Relaxed structures from a DFT study of an O vacancy near the interface of amorphous Al2O3 on amorphous In3GaZn2O8

They can include metastable forms and reference structures, such as a clean host or a free molecule. Learned potentials proposed many of the starting structures, and made any amorphous part.

A reaction's end (Al52Ga10H2In30O157Zn20, charge +2), relaxed in r2SCAN:
271
Lattice="11 0 0 0 11 0 0 0 26.1985" pbc="T T T"
O 0.34 10.062 0.203
O 7.536 9.469 0.251
In 8.245 3.508 0.409
In 2.552 3.744 0.638
O 5.548 7.147 0.631
Zn 6.939 0.235 0.812
Zn 3.604 0.334 0.773
O 9.225 5.175 1.017
Ga 5.733 5.259 1.053
In 3.472 7.441 1.096
In 9.394 9.108 1.084
O 5.981 3.187 1.165
O 1.323 7.722 1.166
O 3.855 5.207 1.421
In 0.091 6.021 1.419
Zn 0.056 2.431 1.615
O 9.192 2.229 1.72
O 3.277 9.668 1.732
O 3.304 2.037 1.909
Zn 1.34 9.707 1.945
O 1.038 3.986 2.276
O 5.856 0.105 2.439
O 9.437 7.489 2.414
O 0.865 0.786 2.551
O 8.853 10.523 2.573
Zn 8.454 5.729 2.712
In 5.331 2.117 2.803
O 6.521 5.617 2.774
O 3.962 7.253 3.162
Ga 2.345 1.526 3.445
Zn 4.122 5.181 3.409
Ga 10.33 0.105 3.495
Zn 8.885 2.733 3.534
In 4.306 9.462 3.544
O 0.566 6.509 3.633
O 0.234 9.438 3.616
O 7.171 1.974 3.939
O 9.444 4.511 4.027
Ga 10.191 7.738 4.113
In 7.275 10.697 4.134
O 4.7 3.522 4.234
O 6.155 8.931 4.244
O 3.576 0.385 4.267
In 0.642 4.435 4.329
Zn 2.323 7.116 4.257
O 10.053 1.501 4.62
In 6.398 6.886 4.563
O 2.646 5.289 4.829
O 1.772 2.564 4.856
O 8.532 7.122 5.016
O 2.972 8.71 5.189
Zn 1.197 9.468 5.322
In 6.357 2.876 5.632
O 8.847 10.156 5.566
O 6.846 4.983 5.706
O 10.848 8.102 5.902
Zn 4.339 0.508 6.029
O 6.387 0.512 6
In 3.198 3.823 6.094
In 8.952 5.031 6.053
O 5.183 6.943 6.294
Zn 1.202 1.517 6.443
O 0.091 4.797 6.362
In 9.129 1.032 6.465
O 4.573 2.366 6.643
O 8.186 2.965 6.78
In 8.864 8.417 6.816
O 1.349 10.608 6.812
Zn 0.399 6.559 7.047
In 3.874 8.271 7.083
Zn 5.843 5.463 7.32
O 10.687 1.68 7.586
O 2.137 2.817 7.644
O 4.317 10.325 7.622
O 9.363 6.467 7.656
O 1.783 7.768 7.851
O 7.164 8.784 7.977
In 6.422 10.796 8.017
O 4.181 4.71 8.114
Ga 0.918 9.476 8.157
O 8.331 0.578 8.409
In 3.984 2.577 8.698
O 10.17 9.221 8.8
In 7.775 2.787 8.86
In 0.382 3.032 8.916
O 5.926 1.719 8.983
O 6.847 4.844 8.952
Zn 8.662 5.631 9.242
O 4.339 8.037 9.21
O 9.518 3.894 9.647
Zn 2.334 7.542 9.776
In 6.542 8.115 9.826
O 1.782 9.71 9.792
In 3.897 10.152 9.801
O 3.193 1.142 10.045
In 4.867 5.215 10.058
In 9.291 0.102 10.162
O 1.804 3.652 10.287
Ga 10.171 8.081 10.316
O 6.018 10.129 10.266
O 8.518 7.22 10.428
O 10.798 1.476 10.482
O 0.565 6.933 10.542
Zn 1.397 0.435 10.649
O 4.608 3.288 10.77
O 7.998 1.76 10.88
Zn 6.022 1.873 10.995
O 3.233 6.314 11.059
O 6.022 6.545 11.193
Ga 2.945 2.631 11.492
In 1.463 5.26 11.583
O 9.914 9.523 11.551
In 9.438 3.022 11.724
O 3.664 9.478 11.931
Zn 7.877 6.395 12.161
In 4.482 7.505 12.316
Zn 5.59 10.337 12.325
O 2.03 1.188 12.359
O 10.851 4.344 12.521
O 7.958 4.483 12.537
O 5.346 1.154 12.632
O 2.721 3.98 12.762
O 6.198 8.629 12.807
Ga 9.961 8.877 13.309
O 9.941 1.581 13.369
O 8.673 7.553 13.55
Ga 0.758 1.37 13.641
In 2.44 9.527 13.592
O 0.673 8.225 13.698
H 5.044 3.214 14.127
O 3.444 7.585 14.084
Al 0.116 4.214 14.237
Ga 5.86 1.729 14.302
Al 7.917 4.206 14.251
Zn 3.522 3.842 14.415
O 7.536 2.527 14.6
H 3.995 6.228 14.624
In 7.173 8.751 14.593
O 1.161 10.854 14.581
O 0.966 2.786 14.79
O 1.219 5.438 14.778
O 9.384 9.892 14.808
O 6.498 10.781 14.772
O 9.538 4.582 14.959
Al 0.863 7.123 15.069
In 9.011 1.076 15.233
O 7.285 5.59 15.246
O 4.28 5.541 15.289
O 3.121 9.581 15.652
Al 8.964 6.034 15.931
O 10.273 7.272 15.904
O 5.581 7.672 15.912
Al 3.694 7.925 15.946
O 5.209 1.578 16.114
Al 5.792 5.843 16.24
O 2.929 3.591 16.317
O 2.109 7.059 16.322
Al 9.76 8.97 16.34
Al 1.783 10.553 16.277
Al 6.174 0.136 16.489
Al 1.101 2.594 16.607
Al 2.017 5.206 16.55
O 8.059 8.398 16.581
O 10.281 2.062 16.691
O 7.894 0.356 16.921
O 2.032 1.151 16.893
Al 4.453 2.918 17.04
O 0.282 9.724 16.951
O 0.487 4.277 17.094
O 5.649 4.245 17.152
O 5.481 9.806 17.381
Al 9.692 3.566 17.469
O 8.822 5.15 17.457
Al 6.502 8.234 17.495
O 7.942 2.897 17.867
O 6.599 6.404 17.905
O 3.915 7.802 17.873
Al 7.189 4.5 18.087
O 2.586 10.258 18.22
O 2.447 5.329 18.307
Al 7.891 1.257 18.444
Al 4.098 9.446 18.42
O 4.115 2.12 18.545
Al 0.825 9.631 18.702
Al 2.484 1.135 18.765
O 1.345 2.582 18.77
Al 2.691 6.962 18.868
O 6.384 0.611 19.137
Al 1.082 4.393 19.093
O 1.306 7.995 19.135
O 10.105 3.489 19.238
O 6.786 8.545 19.241
O 10.134 9.113 19.277
O 9.295 0.905 19.445
O 10.992 5.753 19.45
O 0.78 0.235 19.566
Al 10.836 1.872 19.6
Al 7.179 6.813 19.692
O 7.45 4.79 19.845
Al 10.637 7.447 19.909
Al 5.022 1.579 20.013
Al 9.386 5.056 19.993
O 8.891 6.832 20.022
O 4.504 9.387 20.172
Al 6.343 9.993 20.327
Al 9.452 10.351 20.298
O 3.304 0.887 20.439
O 3.406 6.781 20.481
O 1.834 4.308 20.86
O 5.895 6.413 20.869
O 5.901 2.857 20.977
O 7.937 10.219 21.084
O 0.429 1.922 21.301
Al 6.092 4.661 21.332
Al 4.786 7.773 21.292
O 5.541 0.393 21.397
Al 0.936 0.206 21.508
O 2.042 9.82 21.545
Al 3.757 10.489 21.522
Al 2.915 5.519 21.605
O 0.103 7.448 21.624
O 9.794 4.661 21.659
O 10.39 10.418 21.761
O 6.13 8.803 21.965
Al 1.369 3.121 22.096
O 4.329 4.598 22.191
Al 6.481 1.695 22.325
Al 1.657 8.163 22.391
Al 0.071 5.777 22.544
O 3.59 8.262 22.575
O 8.146 2.287 22.697
Al 7.516 9.576 22.679
O 7.149 4.862 22.831
O 1.856 6.312 22.77
O 2.754 2.436 23.009
Al 8.774 4.08 22.986
O 0.624 4.07 23.329
O 3.951 10.915 23.316
O 1.013 0.43 23.441
Al 4.122 3.437 23.524
O 8.936 8.895 23.49
Al 10.406 9.987 23.454
O 6.992 0.085 23.578
O 5.562 2.413 23.695
O 9.804 5.889 23.808
Al 2.639 0.891 23.902
O 0.707 8.802 23.866
O 4.955 6.41 24.091
Al 6.511 5.753 24.247
Al 4.1 7.886 24.211
Al 8.525 1.503 24.273
Al 9.204 7.375 24.446
Al 5.382 10.785 24.37
O 9.813 0.32 24.577
O 9.316 3.354 24.603
O 5.345 9.077 24.819
O 7.508 7.105 24.856
Al 0.042 3.866 24.961
O 3.983 3.394 25.306
O 2.776 8.029 25.345
Al 0.513 0.609 25.367
O 2.329 0.637 25.575
Al 5.663 2.589 25.599
O 6.563 4.588 25.58
Al 0.986 8.399 25.63
O 7.439 1.778 25.664
O 5.167 0.761 25.838
O 10.228 7.766 25.82
Al 6.51 8.204 25.841
O 0.435 2.341 25.855
O 0.998 4.961 25.967

A reaction's end (Al52Ga10H2In30O157Zn20, charge +2), relaxed in r2SCAN:
271
Lattice="11 0 0 0 11 0 0 0 26.1985" pbc="T T T"
O 0.324 10.049 0.222
O 7.532 9.454 0.274
In 8.218 3.509 0.393
O 5.426 7.107 0.386
In 2.539 3.712 0.62
Zn 3.607 0.313 0.743
Zn 6.918 0.231 0.78
O 9.173 5.19 0.977
Ga 5.694 5.263 0.983
O 6.012 3.221 1.115
In 3.425 7.427 1.12
In 9.397 9.101 1.096
O 1.294 7.715 1.17
O 3.831 5.19 1.401
In 0.06 6.008 1.423
Zn 0.048 2.396 1.628
O 9.181 2.23 1.69
O 3.269 9.655 1.726
O 3.299 2.018 1.882
Zn 1.336 9.713 1.961
O 1.023 3.961 2.272
O 5.847 0.115 2.409
O 9.44 7.471 2.409
O 0.868 0.776 2.569
O 8.858 10.517 2.581
O 6.488 5.695 2.681
Zn 8.425 5.723 2.698
In 5.347 2.126 2.754
O 3.961 7.243 3.156
Zn 4.124 5.163 3.397
Ga 10.328 0.087 3.522
Ga 2.351 1.538 3.454
Zn 8.882 2.725 3.515
O 0.566 6.498 3.625
O 0.233 9.423 3.624
In 4.284 9.462 3.552
O 7.168 1.968 3.917
O 9.423 4.513 3.998
Ga 10.187 7.722 4.117
In 7.266 10.704 4.129
O 4.712 3.503 4.182
O 6.148 8.934 4.203
O 3.554 0.369 4.265
In 0.639 4.424 4.317
Zn 2.319 7.103 4.271
In 6.388 6.892 4.548
O 10.05 1.509 4.613
O 2.658 5.275 4.814
O 1.777 2.568 4.875
O 8.519 7.128 5.006
O 2.953 8.701 5.195
Zn 1.182 9.466 5.347
In 6.33 2.873 5.606
O 8.839 10.167 5.567
O 6.831 4.987 5.663
O 10.83 8.096 5.903
Zn 4.321 0.516 6.024
O 6.358 0.508 5.983
In 8.94 5.019 6.039
In 3.155 3.867 6.163
O 0.086 4.819 6.322
O 5.17 6.939 6.273
In 9.141 1.045 6.467
Zn 1.184 1.553 6.483
O 4.542 2.381 6.62
O 8.152 2.966 6.754
In 8.85 8.414 6.822
O 1.25 10.629 6.827
Zn 0.373 6.56 7.058
In 3.865 8.255 7.091
Zn 5.852 5.467 7.307
O 10.652 1.809 7.58
O 9.341 6.447 7.649
O 4.298 10.318 7.604
O 2.129 2.821 7.705
O 1.759 7.772 7.862
O 7.155 8.777 7.99
In 6.417 10.787 8.004
O 4.169 4.713 8.087
Ga 0.886 9.477 8.178
O 8.334 0.572 8.396
In 4.006 2.557 8.696
In 7.779 2.78 8.845
O 10.141 9.193 8.813
O 6.822 4.848 8.938
O 5.942 1.706 8.966
In 0.392 3.022 9.026
Zn 8.646 5.614 9.248
O 4.346 8.019 9.194
O 9.476 3.867 9.672
Zn 2.264 7.531 9.795
O 1.754 9.712 9.804
In 3.869 10.125 9.775
In 6.526 8.113 9.854
O 3.221 1.13 10.048
In 4.816 5.242 10.046
In 9.287 0.069 10.15
Ga 10.133 8.06 10.35
O 5.992 10.14 10.252
O 1.811 3.708 10.371
O 8.482 7.19 10.44
O 10.803 1.428 10.488
O 0.52 6.915 10.594
Zn 1.439 0.449 10.703
O 4.65 3.282 10.73
O 7.988 1.706 10.895
Zn 6.03 1.859 10.998
O 3.2 6.342 11.033
O 5.993 6.534 11.221
Ga 2.989 2.697 11.513
O 9.823 9.508 11.551
In 9.386 2.965 11.766
In 1.464 5.308 11.757
O 3.632 9.5 11.917
Zn 7.845 6.362 12.187
Zn 5.48 10.356 12.259
O 2.076 1.288 12.365
In 4.447 7.485 12.351
O 10.835 4.201 12.492
O 7.978 4.474 12.636
O 5.399 1.195 12.714
O 3.016 4.1 12.734
O 6.131 8.682 12.815
Ga 9.899 8.886 13.323
O 10.027 1.591 13.437
H 5.218 3.913 13.446
O 8.595 7.56 13.566
In 2.446 9.499 13.639
Ga 0.857 1.445 13.694
O 0.626 8.315 13.668
O 3.317 7.551 14.023
H 5.465 3.966 14.154
Al 0.038 4.255 14.222
O 1.187 5.571 14.21
Ga 6.087 1.398 14.377
Al 7.928 4.191 14.356
Zn 3.021 4.428 14.524
O 7.585 2.474 14.602
In 7.089 8.73 14.621
O 1.265 10.922 14.617
O 1.075 2.933 14.769
O 9.373 9.897 14.828
Al 0.851 7.107 14.964
O 6.523 10.707 15.021
O 9.536 4.587 15.105
In 9.174 1.087 15.302
O 7.218 5.546 15.326
O 3.106 9.428 15.708
O 10.285 7.29 15.8
O 3.985 5.769 15.861
Al 3.639 7.669 15.87
O 5.617 7.67 15.91
Al 8.843 6.25 16.009
O 5.253 1.612 16.051
Al 5.7 5.829 16.349
O 1.933 7.001 16.322
Al 9.803 8.957 16.319
Al 1.852 10.528 16.315
O 2.968 3.595 16.37
Al 1.25 2.681 16.61
O 8.127 8.183 16.582
O 10.439 2.17 16.68
Al 6.254 0.254 16.821
Al 2.346 5.316 16.833
O 8.094 0.332 16.945
O 2.071 1.158 16.895
Al 4.497 2.893 17.029
O 0.301 9.723 16.963
O 0.665 4.413 17.065
O 5.712 4.176 17.172
Al 9.842 3.76 17.323
O 8.901 5.316 17.519
Al 6.505 8.192 17.496
O 5.544 9.779 17.454
O 8.135 3.008 17.638
O 6.57 6.359 17.937
O 3.894 7.732 17.914
Al 7.278 4.515 18.024
O 2.59 10.249 18.207
Al 8.04 1.425 18.335
Al 4.095 9.398 18.375
O 4.055 2.143 18.529
O 6.359 1.003 18.641
O 2.566 5.358 18.567
Al 0.858 9.614 18.707
Al 2.499 1.139 18.762
O 1.391 2.619 18.78
Al 2.804 7.006 19.117
O 10.173 3.55 19.154
Al 1.108 4.415 19.151
O 6.803 8.461 19.244
O 1.377 8.017 19.272
O 10.165 9.108 19.28
O 0.769 0.257 19.529
O 9.281 0.972 19.484
Al 10.853 1.914 19.537
O 0.036 5.788 19.49
Al 7.196 6.755 19.695
O 7.506 4.721 19.808
Al 5.074 1.549 19.893
Al 9.424 5.059 19.962
Al 10.648 7.459 19.952
O 8.901 6.818 20.064
O 4.493 9.4 20.121
Al 9.424 10.359 20.248
O 3.352 0.832 20.427
Al 6.274 9.698 20.45
O 3.493 6.751 20.729
O 5.905 2.831 20.938
O 1.799 4.297 20.937
O 5.976 6.322 20.913
O 7.934 10.045 21.015
O 5.778 0.371 21.146
O 0.383 1.93 21.269
Al 6.172 4.578 21.283
Al 0.867 0.215 21.449
Al 3.647 10.33 21.44
O 1.921 9.8 21.492
O 9.825 4.636 21.639
Al 2.896 5.44 21.719
O 0.082 7.437 21.678
O 10.315 10.454 21.748
Al 4.891 7.444 21.801
O 6.142 8.741 22.044
Al 1.312 3.087 22.119
Al 6.545 1.65 22.221
O 4.334 4.532 22.264
Al 1.63 8.159 22.407
Al 0.064 5.762 22.551
O 3.527 8.444 22.619
O 8.174 2.297 22.677
Al 7.576 9.557 22.671
O 7.166 4.825 22.812
O 1.847 6.314 22.84
O 2.696 2.371 22.996
Al 8.812 4.101 22.993
O 4.005 10.952 23.175
O 0.97 0.399 23.402
O 0.608 4.055 23.36
Al 10.426 10.012 23.439
O 7.037 0.076 23.514
Al 4.114 3.287 23.478
O 8.969 8.893 23.511
O 5.555 2.265 23.639
O 5.06 6.711 23.581
Al 2.62 0.795 23.819
O 9.747 5.859 23.786
O 0.708 8.816 23.887
Al 6.473 5.802 24.131
Al 4.074 8.05 24.242
Al 8.542 1.514 24.251
Al 5.403 10.894 24.29
Al 9.192 7.359 24.441
O 9.818 0.326 24.592
O 9.329 3.332 24.62
O 7.47 7.127 24.806
O 5.335 9.187 24.831
Al 0.051 3.827 24.989
O 3.975 3.351 25.259
Al 0.524 0.579 25.37
O 2.761 7.999 25.362
O 2.347 0.512 25.499
O 6.424 4.627 25.458
O 7.428 1.79 25.624
Al 5.663 2.594 25.554
Al 0.961 8.388 25.64
O 5.167 0.779 25.821
O 10.212 7.74 25.82
Al 6.496 8.245 25.801
O 0.508 2.311 25.869
O 0.98 4.949 25.981

A reaction's end (Al52Ga10H2In30O157Zn20, charge +2), relaxed in r2SCAN:
271
Lattice="11 0 0 0 11 0 0 0 26.1985" pbc="T T T"
O 7.548 9.482 0.242
O 0.346 10.07 0.207
In 8.236 3.527 0.421
In 2.565 3.741 0.642
O 5.539 7.16 0.599
Zn 6.955 0.245 0.812
Zn 3.618 0.333 0.773
O 9.235 5.187 1.01
Ga 5.734 5.277 1.041
In 3.471 7.453 1.096
In 9.403 9.114 1.076
O 5.998 3.197 1.151
O 1.323 7.732 1.159
O 3.86 5.214 1.416
In 0.099 6.029 1.425
Zn 0.056 2.434 1.624
O 9.191 2.237 1.714
O 3.279 9.669 1.733
O 3.303 2.035 1.91
Zn 1.343 9.716 1.954
O 1.047 3.983 2.279
O 5.852 0.114 2.427
O 9.445 7.498 2.405
O 0.865 0.794 2.555
O 8.852 10.527 2.569
Zn 8.458 5.741 2.708
In 5.339 2.126 2.786
O 6.526 5.632 2.752
O 3.951 7.254 3.165
Zn 4.11 5.174 3.409
Ga 10.328 0.107 3.494
Ga 2.341 1.54 3.46
Zn 8.877 2.731 3.534
O 0.561 6.512 3.628
O 0.235 9.443 3.622
In 4.288 9.457 3.559
O 7.167 1.969 3.939
O 9.437 4.511 4.013
Ga 10.187 7.743 4.113
In 7.261 10.7 4.133
O 4.696 3.514 4.215
O 6.148 8.928 4.224
O 3.537 0.363 4.273
In 0.636 4.434 4.325
Zn 2.313 7.116 4.266
O 10.054 1.504 4.619
In 6.386 6.883 4.555
O 2.643 5.287 4.826
O 1.765 2.569 4.882
O 8.523 7.122 5.002
O 2.946 8.704 5.209
Zn 1.18 9.482 5.343
In 6.321 2.871 5.623
O 8.825 10.164 5.571
O 6.832 4.984 5.69
O 10.829 8.106 5.905
Zn 4.302 0.504 6.03
O 6.335 0.499 5.984
In 8.938 5.019 6.043
In 3.158 3.858 6.147
O 0.08 4.813 6.339
O 5.165 6.938 6.282
In 9.143 1.039 6.466
Zn 1.173 1.554 6.489
O 4.529 2.368 6.631
O 8.154 2.956 6.753
In 8.839 8.409 6.809
O 1.254 10.628 6.838
Zn 0.369 6.561 7.05
In 3.851 8.244 7.099
Zn 5.838 5.465 7.315
O 10.648 1.778 7.61
O 4.282 10.306 7.618
O 2.111 2.836 7.702
O 9.336 6.454 7.653
O 1.746 7.761 7.876
O 7.146 8.768 7.981
In 6.399 10.776 7.996
O 4.152 4.713 8.084
Ga 0.881 9.47 8.18
O 8.31 0.566 8.381
In 3.979 2.558 8.696
In 7.755 2.77 8.832
O 10.132 9.197 8.822
O 6.804 4.836 8.945
O 5.916 1.703 8.963
In 0.382 3.042 9.019
Zn 8.626 5.604 9.232
O 4.329 8.003 9.209
O 9.454 3.859 9.656
Zn 2.237 7.505 9.806
In 6.51 8.095 9.831
O 1.745 9.7 9.812
In 3.862 10.127 9.788
O 3.188 1.131 10.044
In 4.782 5.241 10.042
In 9.265 0.05 10.122
O 5.994 10.121 10.242
Ga 10.114 8.046 10.342
O 1.776 3.729 10.389
O 8.464 7.172 10.437
O 10.767 1.42 10.497
O 0.499 6.914 10.63
Zn 1.408 0.444 10.674
O 4.602 3.289 10.731
O 7.956 1.688 10.878
Zn 5.995 1.884 10.977
O 3.177 6.325 11.057
O 5.973 6.521 11.213
Ga 2.942 2.7 11.515
O 9.781 9.496 11.544
In 9.374 2.921 11.716
In 1.438 5.314 11.835
O 3.658 9.528 11.923
Zn 7.801 6.349 12.162
In 4.429 7.502 12.323
Zn 5.557 10.345 12.261
O 2.029 1.258 12.355
O 10.813 4.088 12.483
O 7.901 4.414 12.621
O 5.418 1.173 12.671
O 2.902 4.033 12.805
O 6.155 8.645 12.792
Ga 9.882 8.867 13.297
O 9.924 1.522 13.457
O 8.604 7.52 13.566
In 2.442 9.562 13.617
Ga 0.788 1.46 13.655
O 0.617 8.401 13.687
O 1.05 5.667 14.044
O 3.309 7.604 13.998
Al 0.048 4.271 14.201
H 5.151 3.259 14.277
Al 7.936 4.299 14.333
Ga 5.811 1.637 14.375
Zn 3.686 4.159 14.456
In 7.098 8.73 14.591
O 1.236 10.963 14.628
O 0.986 2.902 14.771
O 9.339 9.841 14.848
Al 0.848 7.13 14.911
O 6.503 10.791 14.851
O 7.55 2.611 14.962
O 9.53 4.644 15.057
In 9.25 0.951 15.343
O 7.216 5.589 15.322
O 3.093 9.446 15.699
O 4.034 5.732 15.775
O 10.313 7.273 15.831
Al 3.643 7.672 15.816
O 5.628 7.681 15.894
H 7.44 2.716 15.952
Al 8.87 6.231 16.003
O 5.268 1.549 16.194
O 1.957 6.948 16.245
O 2.997 3.536 16.324
Al 5.715 5.843 16.346
Al 9.819 8.914 16.336
Al 1.842 10.542 16.303
Al 6.243 0.115 16.598
Al 1.233 2.661 16.563
O 8.138 8.174 16.582
O 10.396 2.125 16.706
Al 2.357 5.243 16.679
O 7.994 0.328 16.948
O 2.069 1.16 16.915
O 0.643 4.372 16.997
O 0.283 9.757 16.956
Al 4.493 2.891 17.079
O 5.709 4.185 17.183
Al 9.837 3.712 17.355
O 5.533 9.759 17.407
O 8.861 5.236 17.49
Al 6.53 8.189 17.49
O 7.998 2.921 17.683
O 3.876 7.737 17.845
O 6.569 6.378 17.947
Al 7.248 4.515 18.082
O 2.601 10.257 18.22
Al 4.089 9.386 18.35
Al 7.951 1.321 18.425
O 2.563 5.324 18.433
O 4.118 2.126 18.578
Al 0.842 9.648 18.7
Al 2.497 1.144 18.776
O 1.395 2.635 18.782
O 6.412 0.673 19.041
Al 2.716 6.982 18.951
Al 1.148 4.423 19.131
O 10.133 3.531 19.152
O 1.325 8.016 19.155
O 6.844 8.529 19.227
O 10.152 9.133 19.283
O 0.04 5.774 19.447
O 0.796 0.271 19.537
O 9.32 0.963 19.45
Al 10.867 1.92 19.556
Al 7.206 6.806 19.712
O 7.495 4.759 19.841
Al 10.658 7.463 19.916
Al 5.041 1.571 20.014
Al 9.428 5.06 19.97
O 8.92 6.828 20.029
O 4.523 9.361 20.127
Al 6.355 9.965 20.297
Al 9.469 10.39 20.281
O 3.309 0.877 20.455
O 3.421 6.802 20.555
O 1.841 4.342 20.908
O 5.915 6.395 20.866
O 5.927 2.843 20.981
O 7.947 10.241 21.047
O 5.578 0.373 21.338
O 0.438 1.953 21.274
Al 6.114 4.643 21.337
Al 4.817 7.767 21.315
Al 0.953 0.236 21.482
O 2.029 9.823 21.516
Al 3.76 10.451 21.501
O 9.838 4.652 21.636
O 0.127 7.452 21.629
Al 2.939 5.527 21.665
O 10.399 10.455 21.745
O 6.171 8.795 21.934
Al 1.366 3.131 22.112
O 4.353 4.585 22.203
Al 6.518 1.672 22.324
Al 1.669 8.187 22.392
Al 0.095 5.787 22.542
O 3.615 8.341 22.571
O 8.173 2.311 22.701
Al 7.537 9.599 22.651
O 7.17 4.874 22.826
O 1.879 6.344 22.811
O 2.754 2.444 23.014
Al 8.81 4.126 22.987
O 0.634 4.089 23.348
O 3.975 10.939 23.284
O 1.022 0.448 23.417
Al 10.426 10.023 23.438
O 6.987 0.095 23.537
Al 4.139 3.416 23.522
O 8.956 8.923 23.469
O 5.576 2.395 23.687
O 9.779 5.902 23.766
Al 2.651 0.887 23.883
O 0.721 8.832 23.861
O 4.974 6.46 24.017
Al 6.516 5.778 24.229
Al 4.109 7.924 24.206
Al 8.583 1.57 24.283
Al 9.208 7.397 24.422
Al 5.393 10.81 24.355
O 9.837 0.347 24.575
O 9.341 3.372 24.611
O 7.514 7.13 24.839
O 5.354 9.106 24.814
Al 0.068 3.864 24.981
O 3.999 3.395 25.302
O 2.783 8.043 25.34
Al 0.534 0.612 25.374
O 2.349 0.615 25.556
O 7.456 1.794 25.649
Al 5.678 2.589 25.589
O 6.561 4.616 25.567
Al 0.991 8.412 25.624
O 5.181 0.77 25.836
O 10.235 7.776 25.797
Al 6.516 8.225 25.83
O 0.468 2.342 25.865
O 1.013 4.969 25.977
